Relaxed structures: Im-3m Mo(111) on Pm-3m YB6(111)

7 cells of Mo(111) on 4 of YB6(111), with [3-1-2] along [10-1]; the film is strained by −1.9% and −1.9% in the plane and +1.7% along its normal. The learned potential PET-MAD placed the film on the substrate, for up to three pairs of terminations. DFT then relaxed up to 6 Å on each side of the interface, with the rest of the substrate held and the rest of the film rigid, and the same atoms of each slab alone.

The interface (B120Mo91Y20), relaxed in r2SCAN+rVV10:
231
Lattice="11.5566 0 0 -5.7783 10.0083 0 0 0 35.84" pbc="T T F"
B 0.805 0.461 6.827
B 4.979 0.457 6.833
B 6.583 0.461 6.827
B 10.758 0.457 6.833
B 2.894 4.079 6.83
B 8.673 4.079 6.83
B -2.085 5.465 6.827
B 2.09 5.461 6.833
B 3.694 5.465 6.827
B 7.869 5.461 6.833
B 0.005 9.083 6.83
B 5.783 9.083 6.83
Y -0.009 3.337 7.416
Y 5.769 3.337 7.416
Y -2.898 8.341 7.416
Y 2.88 8.341 7.416
B 2.036 1.175 7.557
B 3.747 1.173 7.558
B 7.814 1.175 7.557
B 9.525 1.173 7.558
B 2.892 2.652 7.556
B 8.67 2.652 7.556
B -0.853 6.179 7.557
B 0.858 6.177 7.558
B 4.925 6.179 7.557
B 6.636 6.177 7.558
B 0.003 7.656 7.556
B 5.781 7.656 7.556
B 2.888 0.673 9.013
B 8.666 0.673 9.013
B 2.029 2.165 9.011
B 3.75 2.163 9.013
B 7.807 2.165 9.011
B 9.528 2.163 9.013
B -0.001 5.677 9.013
B 5.777 5.677 9.013
B -0.86 7.169 9.011
B 0.861 7.167 9.013
B 4.918 7.169 9.011
B 6.639 7.167 9.013
Y 0.002 0.001 9.51
Y 5.78 0.001 9.51
Y -2.887 5.005 9.51
Y 2.891 5.005 9.51
B 0.878 2.829 9.95
B 6.657 2.829 9.95
B -2.011 7.834 9.95
B 3.768 7.834 9.95
B -0.88 2.828 9.951
B 4.898 2.828 9.951
B -0.002 4.349 9.951
B 5.776 4.349 9.951
B -3.769 7.833 9.951
B 2.009 7.833 9.951
B -2.891 9.353 9.951
B 2.887 9.353 9.951
B 0.001 2.334 11.36
B 5.779 2.334 11.36
B -0.866 3.837 11.36
B 0.868 3.836 11.359
B 4.912 3.837 11.36
B 6.646 3.836 11.359
B -2.889 7.338 11.36
B 2.89 7.338 11.36
B -3.756 8.841 11.36
B -2.021 8.84 11.359
B 2.023 8.841 11.36
B 3.757 8.84 11.359
Y 2.889 1.668 11.814
Y 8.667 1.668 11.814
Y 0 6.672 11.814
Y 5.778 6.672 11.814
B -0.038 1.009 12.328
B 5.775 1.03 12.325
B -2.042 4.479 12.276
B 2.053 4.481 12.309
B 3.785 4.494 12.321
B 7.779 4.481 12.322
B -2.921 5.989 12.31
B 2.921 5.998 12.274
B -4.885 9.539 12.326
B -0.872 9.534 12.273
B 0.872 9.545 12.31
B 4.926 9.465 12.328
B 10.627 0.431 13.746
B 4.848 0.503 13.702
B 0.843 0.589 13.747
B 8.695 3.938 13.703
B -2 5.449 13.688
B 2.064 5.543 13.688
B 3.799 5.555 13.7
B -0.052 9.015 13.688
B 5.872 8.983 13.747
B 6.59 0.535 13.797
B 2.955 4.033 13.792
B 7.803 5.432 13.792
Y 0.136 3.535 14.1
Y -2.782 8.126 14.112
Y 2.669 8.334 14.101
Y 5.794 3.33 14.591
B -0.828 6.117 14.576
B 0.9 6.224 14.58
B -0.058 7.667 14.577
B 9.432 1.055 14.726
B 3.718 1.155 14.694
B 1.982 1.31 14.723
B 8.695 2.639 14.7
B 4.925 6.206 14.692
B 5.928 7.633 14.72
B 7.726 1.196 14.802
B 2.957 2.719 14.794
B 6.66 6.083 14.794
B 2.788 0.528 16.047
B 9.709 2.15 16.046
B 0.086 5.647 16.009
B -0.921 7.109 16.009
B 0.849 7.254 16.008
B 4.849 7.32 16.045
B 3.898 2.013 16.225
B 7.871 2.361 16.233
B 5.581 5.62 16.22
B 8.591 0.783 16.311
B 2.173 2.185 16.304
B 6.591 7.029 16.301
Y 5.772 10.002 16.29
Y -2.372 4.844 16.389
Y 2.776 5.524 16.389
Y -0.396 9.644 16.387
B -0.418 2.849 16.497
B 3.528 8.203 16.499
B -3.095 8.949 16.498
B 0.14 4.355 17.047
B -2.071 7.707 17.04
B 1.941 7.95 17.041
B 5.186 2.484 17.267
B 6.81 3.233 17.272
B 5.348 4.271 17.266
B -3.78 7.577 17.341
B 1.111 2.939 17.35
B 2.695 9.494 17.353
Mo 0.004 6.668 18.141
Mo 3.349 3.427 18.245
Mo 7.078 5.393 18.247
Mo 6.905 1.172 18.266
Mo -0.887 2.46 18.479
Mo 4.1 8.004 18.485
Mo -3.208 9.542 18.481
Mo 0.822 4.311 19.233
Mo -2.449 7.147 19.23
Mo 1.635 8.562 19.228
Mo 11.553 -0.001 19.341
Mo 4.27 1.399 19.261
Mo 8.214 3.01 19.252
Mo 4.851 5.605 19.265
Mo -1.654 4.815 20.125
Mo 2.43 6.167 20.125
Mo -0.777 9.025 20.118
Mo 9.109 0.471 20.178
Mo 1.631 1.878 20.169
Mo 5.777 3.332 20.188
Mo 6.593 7.647 20.177
Mo 6.647 0.947 21.065
Mo -0.837 2.417 21.1
Mo 3.27 3.775 21.064
Mo 7.413 5.285 21.057
Mo 0.001 6.673 21.076
Mo 4.106 8.076 21.108
Mo -3.272 9.527 21.106
Mo 11.554 0 21.997
Mo 4.137 1.419 21.979
Mo 8.254 2.869 21.981
Mo 0.813 4.288 22.009
Mo 4.936 5.709 21.978
Mo -2.473 7.154 22.007
Mo 1.65 8.568 22.011
Mo 9.085 0.48 22.909
Mo 1.648 1.9 22.909
Mo 5.779 3.34 22.904
Mo -1.667 4.782 22.903
Mo 2.472 6.18 22.908
Mo 6.598 7.627 22.909
Mo -0.809 9.061 22.905
Mo 6.601 0.949 23.826
Mo -0.828 2.379 23.826
Mo 3.299 3.808 23.826
Mo 7.427 5.238 23.826
Mo -0.002 6.668 23.826
Mo 4.125 8.098 23.826
Mo -3.304 9.527 23.826
Mo 4.126 1.426 24.789
Mo 8.254 2.855 24.789
Mo 0.824 4.285 24.789
Mo 4.952 5.715 24.789
Mo -2.478 7.145 24.789
Mo 1.65 8.575 24.789
Mo 5.777 10.004 24.789
Mo 9.079 0.473 25.693
Mo 1.65 1.903 25.693
Mo 5.777 3.333 25.693
Mo -1.652 4.763 25.693
Mo 2.476 6.192 25.693
Mo 6.603 7.622 25.693
Mo -0.826 9.052 25.693
Mo 6.605 0.95 26.607
Mo -0.825 2.38 26.607
Mo 3.303 3.81 26.607
Mo 7.43 5.239 26.607
Mo 0.001 6.669 26.607
Mo 4.128 8.099 26.607
Mo -3.301 9.529 26.607
Mo 4.128 1.427 27.611
Mo 8.256 2.857 27.611
Mo 0.826 4.287 27.611
Mo 4.954 5.716 27.611
Mo -2.475 7.146 27.611
Mo 1.652 8.576 27.611
Mo -5.777 10.006 27.611
Mo 9.08 0.475 28.385
Mo 1.651 1.904 28.385
Mo 5.778 3.334 28.385
Mo -1.651 4.764 28.385
Mo 2.476 6.194 28.385
Mo 6.604 7.623 28.385
Mo -0.826 9.053 28.385
Mo 6.606 0.951 29.108
Mo -0.823 2.381 29.108
Mo 3.304 3.81 29.108
Mo 7.431 5.24 29.108
Mo 0.002 6.67 29.108
Mo 4.129 8.1 29.108
Mo -3.3 9.529 29.108

The strained slab of Im-3m Mo(111) alone (Mo91), relaxed in r2SCAN+rVV10:
91
Lattice="11.5566 0 0 -5.7783 10.0083 0 0 0 24" pbc="T T F"
Mo 6.607 0.964 6.701
Mo -0.823 2.394 6.701
Mo 3.305 3.824 6.701
Mo 7.432 5.253 6.701
Mo 0.003 6.683 6.701
Mo 4.13 8.113 6.701
Mo -3.299 9.543 6.701
Mo 0.004 0.009 7.447
Mo 4.131 1.439 7.447
Mo 8.259 2.869 7.447
Mo 0.829 4.298 7.447
Mo 4.957 5.728 7.447
Mo -2.472 7.158 7.447
Mo 1.655 8.588 7.447
Mo 9.078 0.485 8.206
Mo 1.649 1.915 8.206
Mo 5.776 3.345 8.206
Mo -1.653 4.775 8.206
Mo 2.474 6.204 8.206
Mo 6.602 7.634 8.206
Mo -0.828 9.064 8.206
Mo 6.603 0.957 9.21
Mo -0.826 2.387 9.21
Mo 3.301 3.817 9.21
Mo 7.429 5.246 9.21
Mo 0 6.676 9.21
Mo 4.127 8.106 9.21
Mo -3.302 9.536 9.21
Mo 11.552 0.006 10.115
Mo 4.123 1.435 10.115
Mo 8.25 2.865 10.115
Mo 0.821 4.295 10.115
Mo 4.948 5.725 10.115
Mo -2.481 7.154 10.115
Mo 1.646 8.584 10.115
Mo 9.075 0.483 11.06
Mo 1.646 1.912 11.06
Mo 5.774 3.342 11.06
Mo -1.656 4.772 11.06
Mo 2.472 6.202 11.06
Mo 6.599 7.631 11.06
Mo -0.83 9.061 11.06
Mo 6.598 0.952 11.992
Mo -0.832 2.382 11.992
Mo 3.296 3.812 11.992
Mo 7.423 5.242 11.992
Mo -0.006 6.671 11.992
Mo 4.121 8.101 11.992
Mo -3.308 9.531 11.992
Mo 11.552 0 12.956
Mo 4.122 1.429 12.956
Mo 8.25 2.859 12.956
Mo 0.821 4.289 12.956
Mo 4.948 5.719 12.956
Mo -2.481 7.148 12.956
Mo 1.646 8.578 12.956
Mo 9.075 0.477 13.86
Mo 1.646 1.907 13.86
Mo 5.774 3.337 13.86
Mo -1.656 4.766 13.86
Mo 2.472 6.196 13.86
Mo 6.599 7.626 13.86
Mo -0.83 9.056 13.86
Mo 6.601 0.954 14.774
Mo -0.828 2.383 14.774
Mo 3.299 3.813 14.774
Mo 7.426 5.243 14.774
Mo -0.003 6.673 14.774
Mo 4.125 8.102 14.774
Mo -3.305 9.532 14.774
Mo 11.554 0.001 15.778
Mo 4.125 1.431 15.778
Mo 8.252 2.86 15.778
Mo 0.823 4.29 15.778
Mo 4.95 5.72 15.778
Mo -2.479 7.15 15.778
Mo 1.648 8.579 15.778
Mo 9.076 0.478 16.552
Mo 1.647 1.908 16.552
Mo 5.774 3.338 16.552
Mo -1.655 4.768 16.552
Mo 2.472 6.197 16.552
Mo 6.6 7.627 16.552
Mo -0.829 9.057 16.552
Mo 6.602 0.954 17.275
Mo -0.827 2.384 17.275
Mo 3.3 3.814 17.275
Mo 7.428 5.244 17.275
Mo -0.002 6.673 17.275
Mo 4.126 8.103 17.275
Mo -3.304 9.533 17.275
